Relaxed structures: I-42d ZnSnAs2(100) on P4/nmm Bi2OS2(001)

1 cell of ZnSnAs2(100) on 4 of Bi2OS2(001), with [010] along [110]; the film is strained by −4.5% and −4.6% in the plane and +4.6% along its normal. The learned potential PET-MAD placed the film on the substrate, for up to three pairs of terminations. DFT then relaxed up to 6 Å on each side of the interface, with the rest of the substrate held and the rest of the film rigid, and the same atoms of each slab alone.

The interface (32 As, 32 Bi, 16 O, 32 S, 16 Sn and 16 Zn atoms), relaxed in r2SCAN+rVV10:
144
Lattice="3.9508 3.9508 0 -7.9017 7.9017 0 0 0 64.8" pbc="T T F"
S 0.004 1.98 6.865
S -3.947 5.93 6.865
S 0.004 5.93 6.865
S -3.947 9.881 6.865
Bi -1.984 3.952 7.208
Bi 1.967 3.952 7.208
Bi -5.934 7.903 7.208
Bi -1.984 7.903 7.208
S -1.975 3.952 9.694
S 1.976 3.952 9.694
S -5.926 7.903 9.694
S -1.975 7.903 9.694
Bi 0 1.975 11.029
Bi -3.951 5.926 11.029
Bi 0 5.926 11.029
Bi -3.951 9.877 11.029
O 0 0 12.284
O -1.975 1.975 12.284
O 1.975 1.975 12.284
O -3.951 3.951 12.284
O 0 3.951 12.284
O -5.926 5.926 12.284
O -1.975 5.926 12.284
O -3.951 7.902 12.284
Bi -1.975 3.951 13.538
Bi 1.975 3.951 13.538
Bi -5.926 7.902 13.538
Bi -1.975 7.902 13.538
S 0 1.975 14.89
S -3.951 5.926 14.89
S 0 5.926 14.89
S -3.951 9.877 14.89
Bi 0 1.975 17.393
Bi -3.951 5.926 17.393
Bi 0 5.926 17.393
Bi -3.951 9.877 17.393
S -1.975 3.951 17.755
S 1.975 3.951 17.755
S -5.926 7.902 17.755
S -1.975 7.902 17.755
S 0 1.975 20.732
S -3.951 5.926 20.732
S 0 5.926 20.732
S -3.951 9.877 20.732
Bi -1.975 3.951 21.094
Bi 1.975 3.951 21.094
Bi -5.926 7.902 21.094
Bi -1.975 7.902 21.094
S -1.975 3.951 23.597
S 1.975 3.951 23.597
S -5.926 7.902 23.597
S -1.975 7.902 23.597
Bi 0 1.975 24.949
Bi -3.951 5.926 24.949
Bi 0 5.926 24.949
Bi -3.951 9.877 24.949
O 0 0 26.204
O -1.975 1.975 26.204
O 1.975 1.975 26.204
O -3.951 3.951 26.204
O 0 3.951 26.204
O -5.926 5.926 26.204
O -1.975 5.926 26.204
O -3.951 7.902 26.204
Bi -1.975 3.951 27.459
Bi 1.975 3.951 27.459
Bi -5.926 7.902 27.459
Bi -1.975 7.902 27.459
S -0.013 1.96 28.803
S -3.947 5.926 28.811
S -3.95 9.86 28.818
S -0.026 5.954 28.858
Bi -0.028 1.911 31.306
Bi -4.12 5.739 31.316
Bi -4.101 9.898 31.325
Bi -0.009 5.927 31.4
S 1.825 3.997 31.636
S -5.986 7.752 31.743
S -1.888 3.936 31.799
S -2.464 7.726 32.021
Zn -0.806 3.917 34.077
Sn -4.046 7.721 34.228
As -0.381 1.631 34.641
As -4.285 5.259 34.669
As -0.443 6.168 34.69
As -4.188 10.214 34.695
Zn -2.361 5.767 36.198
Zn -2.213 9.749 36.208
Sn 1.633 1.906 36.27
Sn 1.545 5.807 36.284
As -2.331 7.766 37.65
As -2.197 3.953 37.796
As -6.353 7.67 37.756
As 1.627 3.847 37.948
Zn -0.335 3.836 39.3
Zn 3.608 3.851 39.303
Sn -4.295 7.801 39.307
Sn -0.334 7.785 39.308
As -0.34 1.868 40.71
As -0.445 5.7 40.833
As -4.185 9.884 40.833
As -4.289 5.817 40.957
Sn 1.641 1.859 42.366
Zn -2.318 5.826 42.362
Sn 1.631 5.826 42.366
Zn -2.311 9.762 42.359
As -2.315 7.794 43.769
As -2.21 3.958 43.892
As -6.371 7.676 43.892
As 1.637 3.842 44.016
Zn -0.335 3.836 45.417
Zn 3.608 3.851 45.421
Sn -4.295 7.801 45.425
Sn -0.334 7.785 45.425
As -0.34 1.868 46.827
As -0.445 5.7 46.951
As -4.185 9.884 46.951
As -4.289 5.817 47.074
Sn 1.641 1.859 48.484
Zn -2.318 5.826 48.48
Sn 1.631 5.826 48.483
Zn -2.311 9.762 48.476
As -2.315 7.794 49.886
As -2.21 3.958 50.009
As -6.371 7.676 50.009
As 1.637 3.842 50.133
Zn -0.335 3.836 51.535
Zn 3.608 3.851 51.538
Sn -4.295 7.801 51.542
Sn -0.334 7.785 51.543
As -0.335 1.872 52.937
As -0.497 5.669 52.997
As -4.156 9.882 53.117
As -4.304 5.846 53.192
Sn 1.567 5.854 54.508
Zn -2.303 5.99 54.562
Sn 1.626 1.806 54.655
Zn -2.274 9.94 54.704
As -3.007 3.995 55.998
As -1.557 7.812 56.004
As 1.261 3.927 56.263
As -5.962 7.759 56.355
Zn 3.589 3.867 56.505
Sn -0.307 6.563 57.92

The strained slab of I-42d ZnSnAs2(100) alone (32 As, 16 Sn and 16 Zn atoms), relaxed in r2SCAN+rVV10:
64
Lattice="3.9508 3.9508 0 -7.9017 7.9017 0 0 0 38.4" pbc="T T F"
Sn -5.884 7.832 6.848
Zn -0.324 3.811 8.076
As -0.4 6.112 8.258
As -0.285 1.485 8.371
As -4.283 6.562 8.518
As -4.153 9.057 8.544
Zn -2.182 5.848 9.916
Sn 1.538 5.783 9.979
Zn -2.108 9.774 10.027
Sn 1.693 1.777 10.096
As -2.311 7.777 11.406
As -2.234 3.965 11.484
As -6.429 7.613 11.599
As 1.612 3.823 11.667
Zn -0.362 3.825 13.061
Zn 3.582 3.84 13.064
Sn -4.321 7.79 13.068
Sn -0.361 7.774 13.069
As -0.366 1.857 14.471
As -0.471 5.689 14.594
As -4.211 9.873 14.594
As -4.315 5.806 14.718
Sn 1.615 1.848 16.128
Zn -2.344 5.815 16.123
Sn 1.605 5.815 16.127
Zn -2.337 9.751 16.12
As -2.341 7.783 17.53
As -2.236 3.947 17.653
As -6.397 7.665 17.653
As 1.611 3.831 17.777
Zn -0.362 3.825 19.179
Zn 3.582 3.84 19.182
Sn -4.321 7.79 19.186
Sn -0.361 7.774 19.186
As -0.366 1.857 20.588
As -0.471 5.689 20.712
As -4.211 9.873 20.712
As -4.315 5.806 20.835
Sn 1.615 1.848 22.245
Zn -2.344 5.815 22.241
Sn 1.605 5.815 22.245
Zn -2.337 9.751 22.237
As -2.341 7.783 23.647
As -2.236 3.947 23.77
As -6.397 7.665 23.77
As 1.611 3.831 23.894
Zn -0.362 3.825 25.296
Zn 3.582 3.84 25.299
Sn -4.321 7.79 25.303
Sn -0.361 7.774 25.304
As -0.361 1.861 26.698
As -0.524 5.658 26.758
As -4.182 9.871 26.879
As -4.33 5.835 26.953
Sn 1.541 5.843 28.269
Zn -2.33 5.979 28.323
Sn 1.6 1.795 28.416
Zn -2.301 9.929 28.465
As -3.033 3.984 29.759
As -1.583 7.801 29.765
As 1.235 3.916 30.024
As -5.988 7.748 30.116
Zn 3.563 3.856 30.266
Sn -0.333 6.552 31.682

The interface (32 As, 32 Bi, 16 O, 32 S, 16 Sn and 16 Zn atoms), relaxed in r2SCAN+rVV10:
144
Lattice="3.9508 3.9508 0 -7.9017 7.9017 0 0 0 67.2" pbc="T T F"
S 0.004 1.98 7.522
S -3.947 5.93 7.522
S 0.004 5.93 7.522
S -3.947 9.881 7.522
Bi -1.984 3.952 7.865
Bi 1.967 3.952 7.865
Bi -5.934 7.903 7.865
Bi -1.984 7.903 7.865
S -1.975 3.952 10.351
S 1.976 3.952 10.351
S -5.926 7.903 10.351
S -1.975 7.903 10.351
Bi 0 1.975 11.685
Bi -3.951 5.926 11.685
Bi 0 5.926 11.685
Bi -3.951 9.877 11.685
O 0 0 12.94
O -1.975 1.975 12.94
O 1.975 1.975 12.94
O -3.951 3.951 12.94
O 0 3.951 12.94
O -5.926 5.926 12.94
O -1.975 5.926 12.94
O -3.951 7.902 12.94
Bi -1.975 3.951 14.195
Bi 1.975 3.951 14.195
Bi -5.926 7.902 14.195
Bi -1.975 7.902 14.195
S 0 1.975 15.546
S -3.951 5.926 15.546
S 0 5.926 15.546
S -3.951 9.877 15.546
Bi 0 1.975 18.05
Bi -3.951 5.926 18.05
Bi 0 5.926 18.05
Bi -3.951 9.877 18.05
S -1.975 3.951 18.411
S 1.975 3.951 18.411
S -5.926 7.902 18.411
S -1.975 7.902 18.411
S 0 1.975 21.389
S -3.951 5.926 21.389
S 0 5.926 21.389
S -3.951 9.877 21.389
Bi -1.975 3.951 21.75
Bi 1.975 3.951 21.75
Bi -5.926 7.902 21.75
Bi -1.975 7.902 21.75
S -1.975 3.951 24.254
S 1.975 3.951 24.254
S -5.926 7.902 24.254
S -1.975 7.902 24.254
Bi 0 1.975 25.605
Bi -3.951 5.926 25.605
Bi 0 5.926 25.605
Bi -3.951 9.877 25.605
O 0 0 26.86
O -1.975 1.975 26.86
O 1.975 1.975 26.86
O -3.951 3.951 26.86
O 0 3.951 26.86
O -5.926 5.926 26.86
O -1.975 5.926 26.86
O -3.951 7.902 26.86
Bi -1.975 3.951 28.115
Bi 1.975 3.951 28.115
Bi -5.926 7.902 28.115
Bi -1.975 7.902 28.115
S -3.957 5.936 29.426
S 0.013 5.924 29.414
S 0.019 1.96 29.495
S -3.954 9.884 29.507
Bi -3.941 5.934 31.933
Bi 0.015 5.921 31.924
Bi 0.013 1.976 31.978
Bi -3.94 9.876 31.992
S -1.876 3.95 32.265
S -1.929 7.887 32.297
S 2.04 3.943 32.408
S -5.851 7.881 32.447
As -3.868 5.062 35.108
As 0.223 6.526 35.122
Sn -2.116 9.582 36.557
Sn -1.819 5.851 36.679
Zn 1.769 5.909 36.833
Zn -4.765 9.663 36.99
As 2.35 3.838 37.934
As -5.444 7.681 38.104
As -1.665 3.787 38.231
As -1.704 7.785 38.39
Zn -3.617 3.831 39.675
Sn 0.411 3.813 39.705
Zn -3.645 7.738 39.729
Sn -7.51 7.798 39.663
As -3.609 5.796 41.096
As 0.447 5.911 41.22
As -3.714 9.629 41.22
As 0.343 1.844 41.343
Zn -1.629 1.838 42.745
Zn -5.587 9.754 42.749
Sn -5.588 5.803 42.753
Sn -1.628 5.787 42.753
As 2.318 3.821 44.155
As -1.739 3.702 44.279
As -5.479 7.887 44.279
As -1.632 7.77 44.402
Zn -3.612 3.828 45.807
Sn 0.338 3.828 45.812
Sn -7.554 7.762 45.812
Zn -3.605 7.764 45.804
As -3.609 5.796 47.214
As 0.447 5.911 47.337
As -3.714 9.629 47.337
As 0.343 1.844 47.461
Zn -1.629 1.838 48.863
Sn -5.588 5.803 48.87
Sn -1.628 5.787 48.87
Zn -5.587 9.754 48.866
As 2.318 3.821 50.273
As -1.739 3.702 50.396
As -5.479 7.887 50.396
As -1.632 7.77 50.52
Zn -3.612 3.828 51.925
Sn 0.338 3.828 51.929
Sn -7.554 7.762 51.929
Zn -3.605 7.764 51.922
As -3.609 5.796 53.331
As 0.447 5.911 53.455
As -3.714 9.629 53.455
As 0.343 1.844 53.578
Zn -1.609 1.852 54.934
Sn -5.578 5.742 54.989
Sn -1.664 5.76 55.025
Zn -5.586 9.729 54.99
As 2.348 3.86 56.28
As -1.546 3.662 56.541
As -5.546 7.816 56.477
As -1.688 7.748 56.76
Zn 0.41 6.913 57.629
Zn -3.761 8.386 57.933
Sn 0.527 4.253 58.077
Sn -7.608 7.957 58.051
As 1.051 2.111 59.653
As -4.349 9.919 59.688

The strained slab of I-42d ZnSnAs2(100) alone (32 As, 16 Sn and 16 Zn atoms), relaxed in r2SCAN+rVV10:
64
Lattice="3.9508 3.9508 0 -7.9017 7.9017 0 0 0 38.4" pbc="T T F"
As -3.859 5.073 6.894
As 0.198 6.536 6.878
Sn -2.068 9.571 8.446
Sn -1.811 5.843 8.498
Zn 1.698 5.928 8.653
Zn -4.717 9.677 8.91
As 2.351 3.863 9.789
As -5.431 7.685 9.983
As -1.666 3.783 10.067
As -1.682 7.752 10.245
Zn -3.6 3.828 11.534
Sn -7.511 7.801 11.524
Sn 0.409 3.809 11.556
Zn -3.624 7.737 11.592
As -3.603 5.794 12.957
As 0.453 5.909 13.08
As -3.709 9.626 13.08
As 0.349 1.841 13.204
Zn -1.624 1.835 14.605
Sn -5.583 5.801 14.613
Sn -1.623 5.784 14.613
Zn -5.582 9.752 14.609
As 2.323 3.818 16.015
As -1.733 3.7 16.139
As -5.473 7.884 16.139
As -1.627 7.767 16.262
Zn -3.606 3.825 17.668
Sn 0.343 3.825 17.672
Sn -7.549 7.76 17.672
Zn -3.599 7.761 17.664
As -3.603 5.794 19.074
As 0.453 5.909 19.198
As -3.709 9.626 19.197
As 0.349 1.841 19.321
Zn -1.624 1.835 20.723
Sn -5.583 5.801 20.73
Sn -1.623 5.784 20.731
Zn -5.582 9.752 20.726
As 2.323 3.818 22.133
As -1.733 3.7 22.256
As -5.473 7.884 22.256
As -1.627 7.767 22.38
Zn -3.606 3.825 23.785
Sn 0.343 3.825 23.789
Sn -7.549 7.76 23.789
Zn -3.599 7.761 23.782
As -3.603 5.794 25.192
As 0.453 5.909 25.315
As -3.709 9.626 25.315
As 0.349 1.841 25.439
Zn -1.604 1.85 26.795
Sn -5.572 5.739 26.849
Sn -1.658 5.758 26.885
Zn -5.581 9.727 26.85
As 2.353 3.857 28.14
As -5.541 7.814 28.337
As -1.541 3.659 28.401
As -1.683 7.745 28.62
Zn 0.415 6.911 29.489
Zn -3.756 8.384 29.793
Sn 0.532 4.251 29.937
Sn -7.603 7.954 29.912
As 1.056 2.108 31.513
As -4.344 9.916 31.549
